Relaxed surfaces of NMg11 (P-3m1)

Miller indices refer to the conventional cell with roughly a = 3.1 Å, c = 28.3 Å. A slab's termination, or an adsorbate's site, needn't be the most stable one. Unless it was free, the lattice is the bulk crystal's, which may come from another functional.

A (0001) slab (11 Mg and 1 N atoms), relaxed in r2SCAN with the first 7 atoms held:
12
Lattice="3.1907 0 0 -1.5954 2.7633 0 0 0 39.7718" pbc="T T F"
Mg 1.595 0.921 12.304
Mg 0 1.842 14.869
Mg 0 0 17.445
Mg 1.595 0.921 20.021
Mg 0 1.842 22.586
Mg 1.595 0.921 25.146
Mg 0 1.842 27.73
Mg 1.595 0.921 7.158
Mg 0 1.842 9.751
Mg 1.595 0.921 30.479
N 0 0 31.602
Mg 0 1.842 32.553

A (10-10) slab (44 Mg and 4 N atoms), relaxed in r2SCAN:
48
Lattice="3.1907 0 0 0 28.2651 0 0 0 26.2941" pbc="T T F"
Mg 1.595 19.252 7.571
Mg 1.595 24.47 7.628
Mg 0 27.212 8.124
Mg 0 16.681 8.243
Mg 0 21.844 8.28
Mg 1.595 14.125 9.01
N 1.595 28.142 8.988
Mg 0 0.965 9.836
Mg 0 11.569 9.778
Mg 0 6.394 9.879
Mg 0 19.257 10.275
Mg 0 24.342 10.34
Mg 1.595 9.007 10.539
Mg 1.595 3.821 10.56
Mg 1.595 27.188 10.865
Mg 1.595 16.69 11.002
Mg 1.595 21.788 11.03
Mg 0 14.127 11.774
N 0 28.241 11.758
Mg 1.595 11.554 12.541
Mg 1.595 6.434 12.561
Mg 1.595 1.021 12.652
Mg 1.595 19.269 12.997
Mg 1.595 24.397 13.021
Mg 0 3.868 13.273
Mg 0 8.996 13.297
Mg 0 27.244 13.642
Mg 0 21.831 13.733
Mg 0 16.711 13.753
N 1.595 0.024 14.536
Mg 1.595 14.139 14.52
Mg 0 6.477 15.264
Mg 0 11.575 15.292
Mg 0 1.077 15.429
Mg 0 24.444 15.734
Mg 0 19.259 15.755
Mg 1.595 3.923 15.954
Mg 1.595 9.009 16.019
Mg 1.595 21.871 16.415
Mg 1.595 16.696 16.516
Mg 1.595 27.3 16.458
N 0 0.123 17.307
Mg 0 14.14 17.284
Mg 1.595 6.421 18.014
Mg 1.595 11.584 18.052
Mg 1.595 1.053 18.171
Mg 0 3.795 18.666
Mg 0 9.013 18.723

A (10-13) slab (88 Mg and 8 N atoms), relaxed in r2SCAN:
96
Lattice="6.3815 0 0 1.5954 29.4557 0 0 0 24.9263" pbc="T T F"
Mg 6.377 6.42 7.439
Mg 3.189 6.278 7.454
Mg 1.488 3.686 7.611
Mg 4.886 3.685 7.614
N 6.379 2.31 8.237
Mg 1.594 14.186 8.439
Mg 3.191 16.86 8.365
Mg 6.381 16.86 8.372
Mg 1.595 19.572 8.364
Mg 4.787 19.563 8.352
Mg 4.786 14.18 8.453
Mg 3.188 11.495 8.556
Mg 6.381 11.497 8.554
Mg 1.566 1.034 8.673
Mg 4.813 1.033 8.674
Mg 1.597 8.786 8.664
Mg 4.778 8.785 8.663
Mg 4.786 27.781 8.81
Mg 1.594 27.674 8.874
Mg 3.203 21.985 9.541
Mg 6.371 21.986 9.541
Mg 4.787 24.747 9.509
Mg 1.597 24.701 9.562
N 3.171 28.725 9.739
N 6.4 28.725 9.739
Mg 1.584 5.866 10.108
Mg 4.793 5.865 10.107
Mg 6.379 3.178 10.187
Mg 3.189 3.246 10.285
Mg 3.197 18.868 10.931
Mg 6.377 18.867 10.929
Mg 3.191 0.028 11.029
Mg 1.595 16.176 11.043
Mg 4.787 16.174 11.041
Mg 3.192 13.485 11.127
Mg 6.38 13.492 11.128
Mg 1.595 29.441 11.066
Mg 1.595 10.817 11.223
Mg 4.784 10.813 11.215
Mg 3.197 27.094 11.306
Mg 6.375 27.093 11.308
Mg 3.19 8.147 11.374
Mg 6.379 8.166 11.373
Mg 1.595 21.182 12.148
Mg 4.789 21.196 12.191
Mg 3.207 23.934 12.158
Mg 6.369 23.935 12.158
N 1.596 27.88 12.475
N 4.786 27.921 12.452
Mg 6.378 5.149 12.736
Mg 1.579 2.411 12.768
Mg 4.799 2.41 12.768
Mg 3.191 5.163 12.778
Mg 1.597 18.198 13.552
Mg 4.789 18.179 13.554
Mg 3.184 28.706 13.62
Mg 6.388 28.708 13.619
Mg 3.191 15.528 13.704
Mg 6.384 15.532 13.711
Mg 1.595 12.86 13.8
Mg 4.788 12.853 13.799
Mg 3.191 10.169 13.883
Mg 6.381 10.171 13.886
Mg 1.596 26.317 13.898
Mg 4.787 26.36 13.861
Mg 1.589 7.477 13.996
Mg 4.79 7.478 13.997
Mg 1.597 23.099 14.642
Mg 4.789 23.167 14.74
Mg 3.202 20.479 14.818
Mg 6.374 20.48 14.819
N 3.211 27.075 15.188
N 6.363 27.076 15.187
Mg 3.189 1.644 15.364
Mg 6.381 1.598 15.417
Mg 1.583 4.36 15.385
Mg 4.797 4.359 15.385
Mg 1.596 28.02 16.117
Mg 4.787 28.127 16.052
Mg 3.189 17.559 16.262
Mg 6.389 17.56 16.264
Mg 3.221 25.311 16.254
Mg 6.355 25.312 16.253
Mg 4.786 14.848 16.372
Mg 1.598 14.85 16.37
Mg 3.192 12.159 16.487
Mg 6.381 12.165 16.473
Mg 3.191 6.773 16.562
Mg 6.381 6.782 16.574
Mg 1.595 9.485 16.562
Mg 4.786 9.485 16.554
N 4.789 24.035 16.69
Mg 3.298 22.659 17.315
Mg 6.282 22.66 17.312
Mg 4.791 19.925 17.487
Mg 1.597 20.067 17.472
